Relaxed structures from a DFT study of TiF4 adsorbed on α-cristobalite SiO2(101) with 4.9 single silanols per nm²

They can include metastable forms and reference structures, such as a clean host or a free molecule. Learned potentials proposed many of the starting structures, and made any amorphous part.

A slab (F4H16O64Si32Ti), relaxed in r2SCAN+rVV10 with the first 40 atoms held:
117
Lattice="12.8567 0 0 -2.0524 12.6918 0 0 0 25" pbc="T T F"
H 7.08 2.814 5
H 3.353 5.987 5
H -0.375 9.16 5
H 8.755 12.333 5
H 1.73 0.184 5.474
H 10.859 3.357 5.474
H 7.132 6.53 5.474
H 3.405 9.703 5.474
O 5.86 1.102 6.332
O 2.133 4.275 6.332
O 11.262 7.448 6.332
O 7.535 10.621 6.332
Si 6.589 2.542 6.355
Si 2.862 5.715 6.355
Si -0.866 8.888 6.355
Si 8.264 12.061 6.355
Si 2.254 0.294 6.843
O 9.267 0.518 6.773
Si 11.383 3.467 6.843
O 5.539 3.691 6.773
Si 7.656 6.64 6.843
O 1.812 6.864 6.773
Si 3.929 9.813 6.843
O 10.941 10.037 6.773
O 0 2.816 6.898
O 9.129 5.989 6.898
O 5.402 9.162 6.898
O 1.675 12.335 6.898
Si 5.232 0.017 7.345
O 2.383 1.84 7.29
Si 1.505 3.19 7.345
O 11.512 5.013 7.29
Si 10.634 6.363 7.345
O 7.785 8.186 7.29
Si 6.907 9.536 7.345
O 4.058 11.358 7.29
O 7.806 2.577 7.414
O 4.078 5.75 7.414
O 0.351 8.923 7.414
O 9.48 12.096 7.414
Si 9.108 1.72 7.848
Si 10.779 11.239 7.848
O 10.408 2.676 7.863
Si 5.376 4.89 7.852
O 6.678 5.847 7.863
Si 1.649 8.063 7.85
O 2.95 9.023 7.865
O -0.772 12.191 7.864
O 5.262 0.65 8.829
O 1.541 3.835 8.822
O 10.638 7.01 8.823
O 6.908 10.166 8.833
O 8.94 1.13 9.344
O 5.18 4.29 9.337
O 1.449 7.48 9.342
O 10.579 10.675 9.347
O 0.127 2.147 10.235
Si 4.609 0.412 10.276
Si 0.89 3.577 10.271
O 9.227 5.359 10.284
Si 10.005 6.778 10.29
O 5.492 8.511 10.301
Si 6.289 9.916 10.301
O 1.773 11.682 10.267
O 3.592 1.606 10.632
O -0.135 4.769 10.623
O 8.999 7.987 10.649
O 5.272 11.128 10.669
Si 9.463 1.365 10.86
Si 5.707 4.493 10.857
Si 1.966 7.648 10.868
Si 11.092 10.865 10.867
O 7.172 3.85 11.045
O -0.294 10.215 11.049
O 10.924 0.726 11.101
O 3.436 7.025 11.054
O 9.581 2.927 11.218
O 5.838 6.059 11.213
O 2.095 9.223 11.246
Si 1.245 10.573 11.316
O -1.59 12.425 11.265
O 5.775 0.41 11.399
Si 12.467 1.107 11.37
O 2.053 3.586 11.395
Si 8.696 4.276 11.372
O 11.201 6.793 11.375
Si 4.974 7.409 11.383
O 7.465 9.958 11.403
Si 5.081 12.314 11.744
O 8.411 0.594 11.826
Si 3.381 2.749 11.773
O 4.668 3.721 11.833
Si -0.364 5.906 11.761
O 0.928 6.882 11.837
Si 8.793 9.114 11.805
O 10.064 10.114 11.848
O -0.195 1.782 12.838
O 1.481 11.216 12.836
O 8.784 4.875 12.87
O 5.232 7.945 12.883
H 1.006 12.046 12.988
H 0.696 1.762 13.21
O 3.033 2.049 13.195
H 9.651 5.09 13.232
O -0.721 5.215 13.184
H 4.558 8.505 13.303
O 8.639 8.483 13.279
O 4.81 11.696 13.252
H -0.364 4.342 13.372
H 7.827 8.006 13.476
H 3.731 1.603 13.703
H 5.583 11.479 13.785
F 3.289 9.547 13.857
F 4.704 0.269 14.342
Ti 2.974 11.179 14.582
F 1.611 10.811 15.61
F 4.258 11.213 15.782

A slab (F4H16O64Si32Ti), relaxed in r2SCAN+rVV10 with the first 40 atoms held:
117
Lattice="12.8567 0 0 -2.0524 12.6918 0 0 0 25" pbc="T T F"
H 7.08 2.814 5
H 3.353 5.987 5
H -0.375 9.16 5
H 8.755 12.333 5
H 1.73 0.184 5.474
H 10.859 3.357 5.474
H 7.132 6.53 5.474
H 3.405 9.703 5.474
O 5.86 1.102 6.332
O 2.133 4.275 6.332
O 11.262 7.448 6.332
O 7.535 10.621 6.332
Si 6.589 2.542 6.355
Si 2.862 5.715 6.355
Si -0.866 8.888 6.355
Si 8.264 12.061 6.355
Si 2.254 0.294 6.843
O 9.267 0.518 6.773
Si 11.383 3.467 6.843
O 5.539 3.691 6.773
Si 7.656 6.64 6.843
O 1.812 6.864 6.773
Si 3.929 9.813 6.843
O 10.941 10.037 6.773
O 0 2.816 6.898
O 9.129 5.989 6.898
O 5.402 9.162 6.898
O 1.675 12.335 6.898
Si 5.232 0.017 7.345
O 2.383 1.84 7.29
Si 1.505 3.19 7.345
O 11.512 5.013 7.29
Si 10.634 6.363 7.345
O 7.785 8.186 7.29
Si 6.907 9.536 7.345
O 4.058 11.358 7.29
O 7.806 2.577 7.414
O 4.078 5.75 7.414
O 0.351 8.923 7.414
O 9.48 12.096 7.414
Si 10.776 11.239 7.848
Si 9.104 1.716 7.857
O 10.407 2.672 7.865
Si 5.379 4.893 7.855
O 6.681 5.847 7.863
Si 1.652 8.066 7.856
O 2.952 9.024 7.862
O -0.773 12.188 7.865
O 5.249 0.657 8.823
O 1.514 3.811 8.836
O 10.652 7 8.825
O 6.944 10.194 8.813
O 10.547 10.668 9.341
O 8.911 1.138 9.356
O 5.193 4.331 9.358
O 1.479 7.514 9.365
O 5.495 8.494 10.182
Si 6.269 9.914 10.243
Si 4.581 0.43 10.267
O 0.066 2.154 10.277
Si 0.855 3.571 10.288
O 9.238 5.307 10.252
Si 9.994 6.74 10.272
O 1.706 11.722 10.254
O 3.59 1.651 10.609
O -0.145 4.792 10.631
O 8.96 7.934 10.611
O 5.23 11.104 10.584
Si 9.387 1.32 10.897
Si 5.675 4.542 10.893
Si 1.952 7.724 10.904
Si 11.038 10.849 10.87
O 10.861 0.707 11.127
O 7.145 3.925 11.129
O -0.344 10.218 11.051
O 3.429 7.137 11.152
O 9.495 2.879 11.293
O 5.793 6.105 11.278
O 2.05 9.298 11.282
Si 1.18 10.639 11.337
O -1.665 12.407 11.279
O 5.755 0.409 11.376
Si 12.402 1.096 11.398
O 2.013 3.58 11.418
Si 8.694 4.278 11.391
O 11.162 6.786 11.389
Si 4.984 7.497 11.365
O 7.422 9.94 11.375
Si 8.731 9.066 11.749
Si 5.007 12.227 11.725
O 8.34 0.51 11.839
Si 3.359 2.76 11.778
O 4.622 3.765 11.843
Si -0.373 5.935 11.762
O 0.902 6.927 11.837
O 10.007 10.058 11.83
O 8.912 4.966 12.849
O 5.254 8.251 12.782
O 1.366 11.326 12.831
O -0.263 1.743 12.875
H 0.857 12.138 12.967
H 4.927 10.469 13.115
O 4.672 11.409 13.124
O 3.044 2.029 13.188
H 9.801 4.897 13.222
O -0.74 5.265 13.197
H 6.141 8.159 13.159
O 8.362 8.369 13.17
H 0.625 1.726 13.252
H 8.78 7.531 13.392
H -0.198 4.544 13.529
H 3.781 1.589 13.655
F 4.922 0.439 14.136
F 3.014 9.659 14.104
Ti 2.918 11.359 14.632
F 1.444 11.362 15.59
F 4.127 11.394 15.895

A slab (F4H16O64Si32Ti), relaxed in r2SCAN+rVV10 with the first 40 atoms held:
117
Lattice="12.8567 0 0 -2.0524 12.6918 0 0 0 25" pbc="T T F"
H 7.08 2.814 5
H 3.353 5.987 5
H -0.375 9.16 5
H 8.755 12.333 5
H 1.73 0.184 5.474
H 10.859 3.357 5.474
H 7.132 6.53 5.474
H 3.405 9.703 5.474
O 5.86 1.102 6.332
O 2.133 4.275 6.332
O 11.262 7.448 6.332
O 7.535 10.621 6.332
Si 6.589 2.542 6.355
Si 2.862 5.715 6.355
Si -0.866 8.888 6.355
Si 8.264 12.061 6.355
Si 2.254 0.294 6.843
O 9.267 0.518 6.773
Si 11.383 3.467 6.843
O 5.539 3.691 6.773
Si 7.656 6.64 6.843
O 1.812 6.864 6.773
Si 3.929 9.813 6.843
O 10.941 10.037 6.773
O 0 2.816 6.898
O 9.129 5.989 6.898
O 5.402 9.162 6.898
O 1.675 12.335 6.898
Si 5.232 0.017 7.345
O 2.383 1.84 7.29
Si 1.505 3.19 7.345
O 11.512 5.013 7.29
Si 10.634 6.363 7.345
O 7.785 8.186 7.29
Si 6.907 9.536 7.345
O 4.058 11.358 7.29
O 7.806 2.577 7.414
O 4.078 5.75 7.414
O 0.351 8.923 7.414
O 9.48 12.096 7.414
Si 10.775 11.236 7.85
Si 9.107 1.718 7.854
O 10.408 2.675 7.865
Si 5.38 4.895 7.854
O 6.681 5.849 7.862
Si 1.65 8.065 7.852
O 2.952 9.021 7.864
O -0.775 12.188 7.865
O 5.229 0.629 8.838
O 1.531 3.816 8.832
O 10.664 7.008 8.821
O 6.943 10.195 8.815
O 1.458 7.487 9.348
O 10.535 10.652 9.335
O 8.924 1.146 9.357
O 5.205 4.349 9.365
O 9.246 5.311 10.228
O 5.489 8.502 10.182
Si 6.28 9.912 10.249
Si 4.581 0.417 10.301
O 0.113 2.13 10.259
Si 0.878 3.558 10.282
Si 10.007 6.741 10.263
O 1.705 11.717 10.328
O 3.619 1.66 10.649
O -0.151 4.759 10.618
O 8.968 7.927 10.608
O 5.247 11.102 10.612
Si 9.423 1.346 10.887
Si 5.692 4.564 10.897
Si 1.941 7.688 10.881
Si 11.054 10.821 10.858
O -0.338 10.167 11.005
O 10.891 0.73 11.12
O 7.16 3.945 11.135
O 3.424 7.092 11.102
O 9.522 2.904 11.284
O 5.813 6.129 11.293
Si 4.961 7.496 11.347
O 2.051 9.251 11.276
O -1.654 12.379 11.255
O 5.784 0.408 11.386
Si 12.445 1.077 11.384
O 2.031 3.594 11.415
Si 8.711 4.296 11.38
O 11.172 6.769 11.384
O 7.43 9.924 11.382
Si 1.171 10.604 11.381
Si 5.054 12.257 11.72
O 8.374 0.546 11.835
Si 3.381 2.785 11.796
O 4.639 3.8 11.849
Si -0.372 5.898 11.751
O 0.91 6.883 11.831
Si 8.744 9.053 11.753
O 10.02 10.042 11.831
O 8.942 4.997 12.833
O 5.156 8.273 12.775
O -0.195 1.733 12.856
O 1.305 11.245 12.862
H 4.887 10.501 13.105
H 0.684 1.633 13.243
O 3.078 2.122 13.24
H 9.841 4.941 13.186
O -0.741 5.21 13.179
H 6.031 8.187 13.179
O 8.38 8.342 13.169
O 4.82 11.47 13.167
H 8.735 7.461 13.334
H -0.281 4.402 13.428
H 1.618 10.673 13.573
H 3.795 1.637 13.668
F 5.481 0.805 14.19
F 3.091 10.445 14.832
Ti 3.867 12.031 15.118
F 5.492 11.965 15.763
F 2.971 12.442 16.567

A slab (H16O64Si32), relaxed in r2SCAN+rVV10 with the first 40 atoms held:
112
Lattice="12.8567 0 0 -2.0524 12.6918 0 0 0 25" pbc="T T F"
H 7.08 2.814 5
H 3.353 5.987 5
H -0.375 9.16 5
H 8.755 12.333 5
H 1.73 0.184 5.474
H 10.859 3.357 5.474
H 7.132 6.53 5.474
H 3.405 9.703 5.474
O 5.86 1.102 6.332
O 2.133 4.275 6.332
O 11.262 7.448 6.332
O 7.535 10.621 6.332
Si 6.589 2.542 6.355
Si 2.862 5.715 6.355
Si -0.866 8.888 6.355
Si 8.264 12.061 6.355
Si 2.254 0.294 6.843
O 9.267 0.518 6.773
Si 11.383 3.467 6.843
O 5.539 3.691 6.773
Si 7.656 6.64 6.843
O 1.812 6.864 6.773
Si 3.929 9.813 6.843
O 10.941 10.037 6.773
O 0 2.816 6.898
O 9.129 5.989 6.898
O 5.402 9.162 6.898
O 1.675 12.335 6.898
Si 5.232 0.017 7.345
O 2.383 1.84 7.29
Si 1.505 3.19 7.345
O 11.512 5.013 7.29
Si 10.634 6.363 7.345
O 7.785 8.186 7.29
Si 6.907 9.536 7.345
O 4.058 11.358 7.29
O 7.806 2.577 7.414
O 4.078 5.75 7.414
O 0.351 8.923 7.414
O 9.48 12.096 7.414
Si 9.107 1.719 7.847
Si 10.777 11.239 7.847
O 10.408 2.674 7.864
Si 5.377 4.893 7.852
O 6.681 5.847 7.865
Si 1.647 8.065 7.855
O 2.954 9.017 7.865
O -0.773 12.189 7.865
O 5.27 0.622 8.843
O 1.555 3.824 8.827
O 10.647 7.005 8.825
O 6.94 10.161 8.83
O 8.92 1.133 9.34
O 10.544 10.677 9.34
O 5.186 4.326 9.354
O 1.426 7.505 9.353
O 0.142 2.1 10.204
Si 4.648 0.345 10.303
Si 0.904 3.528 10.267
O 9.242 5.332 10.268
Si 10.02 6.752 10.289
O 5.497 8.504 10.274
Si 6.305 9.908 10.287
O 1.813 11.623 10.294
O -0.132 4.706 10.632
O 5.289 11.12 10.625
O 3.616 1.542 10.653
O 9.006 7.948 10.665
Si 11.1 10.833 10.85
Si 9.449 1.346 10.853
Si 5.705 4.517 10.877
Si 1.944 7.648 10.881
O 3.425 7.024 11.011
O -0.295 10.168 10.953
O 10.916 0.704 11.054
O 7.171 3.879 11.071
O 9.573 2.908 11.229
Si 12.458 1.069 11.334
O 5.806 6.071 11.297
O -1.595 12.393 11.272
O 5.806 0.358 11.434
O 2.064 3.509 11.397
Si 8.709 4.268 11.371
O 11.213 6.742 11.378
Si 4.946 7.436 11.366
O 2.058 9.193 11.35
O 7.471 9.92 11.402
Si 1.212 10.569 11.379
O 8.417 0.578 11.833
Si 3.418 2.704 11.757
O 4.67 3.716 11.838
Si -0.354 5.85 11.761
O 0.939 6.818 11.839
Si 8.806 9.09 11.805
O 10.076 10.087 11.842
Si 5.116 12.245 11.776
O -0.236 1.778 12.799
O 8.825 4.883 12.865
O 5.148 8.026 12.866
O 1.313 11.179 12.875
H 1.206 12.124 13.014
H 4.827 8.913 13.061
H 0.615 1.657 13.234
O 3.188 1.959 13.198
O -0.696 5.139 13.183
H 9.704 5.097 13.198
O 4.968 11.506 13.218
H -0.467 4.207 13.265
O 8.664 8.469 13.288
H 7.897 7.915 13.46
H 3.704 2.269 13.945
H 5.653 11.681 13.865
